Relaxed structures: Im-3m Li(110) on Pm-3m Ca3BiN(110)

4 cells of Li(110) on 1 of Ca3BiN(110), with [1-10] along [001]; the film is strained by −0.7% and −0.7% in the plane and +0.5% along its normal. The learned potential PET-MAD placed the film on the substrate, for up to three pairs of terminations. DFT then relaxed up to 6 Å on each side of the interface, with the rest of the substrate held and the rest of the film rigid, and the same atoms of each slab alone.

The interface (Bi7Ca21Li20N7), relaxed in r2SCAN+rVV10:
55
Lattice="4.8769 0 0 0 6.897 0 0 0 48" pbc="T T F"
Ca 2.435 5.337 6.554
Ca 0.001 3.282 7.873
N 2.434 3.603 7.912
Bi 4.875 6.813 7.906
Ca 2.44 1.623 9.436
Ca 2.439 5.089 9.744
Ca 0.001 0.014 11.327
N 2.437 0.005 11.344
Bi 4.874 3.398 11.342
Ca 2.438 1.724 13.035
Ca 2.438 5.173 13.035
Bi 0 0 14.759
Ca 0 3.449 14.759
N 2.438 3.449 14.759
Ca 2.438 1.724 16.483
Ca 2.438 5.173 16.483
Ca 0 0 18.208
N 2.438 0 18.208
Bi 0 3.449 18.208
Ca 2.438 1.724 19.932
Ca 2.438 5.173 19.932
Bi 0 0 21.656
Ca 0 3.449 21.656
N 2.438 3.449 21.656
Ca 2.438 1.724 23.38
Ca 2.438 5.173 23.38
N 2.438 0.006 25.101
Bi 4.876 3.445 25.104
Ca 4.876 6.892 25.094
Ca 2.437 1.732 26.781
Ca 2.437 5.177 26.819
N 2.437 3.498 28.525
Ca 4.875 3.376 28.573
Bi 4.875 6.888 28.569
Li 2.437 1.867 29.671
Ca 2.436 5.117 30.216
Li 4.876 0.495 31.496
Li 4.869 3.748 32.272
Li 2.43 2.192 32.369
Li 2.482 6.811 33.942
Li 0.031 1.785 34.411
Li 0.048 5.457 34.434
Li 2.478 3.766 34.538
Li 0.026 0.208 36.864
Li 2.464 1.932 36.864
Li 0.026 3.656 36.864
Li 2.464 5.381 36.864
Li 2.462 0.211 39.288
Li 0.023 1.935 39.288
Li 2.462 3.66 39.288
Li 0.023 5.384 39.288
Li 0.015 0.213 41.657
Li 2.453 1.938 41.657
Li 0.015 3.662 41.657
Li 2.453 5.386 41.657

The strained slab of Im-3m Li(110) alone (Li20), relaxed in r2SCAN+rVV10:
20
Lattice="4.8769 0 0 0 6.897 0 0 0 23.04" pbc="T T F"
Li 0.008 0.213 6.669
Li 2.446 1.937 6.669
Li 0.008 3.662 6.669
Li 2.446 5.386 6.669
Li 2.455 0.211 9.056
Li 0.016 1.936 9.056
Li 2.455 3.66 9.056
Li 0.016 5.384 9.056
Li 0.02 0.208 11.517
Li 2.458 1.933 11.517
Li 0.02 3.657 11.517
Li 2.458 5.381 11.517
Li 2.456 0.212 13.941
Li 0.017 1.936 13.941
Li 2.456 3.66 13.941
Li 0.017 5.384 13.941
Li 0.009 0.214 16.311
Li 2.447 1.938 16.311
Li 0.009 3.662 16.311
Li 2.447 5.387 16.311
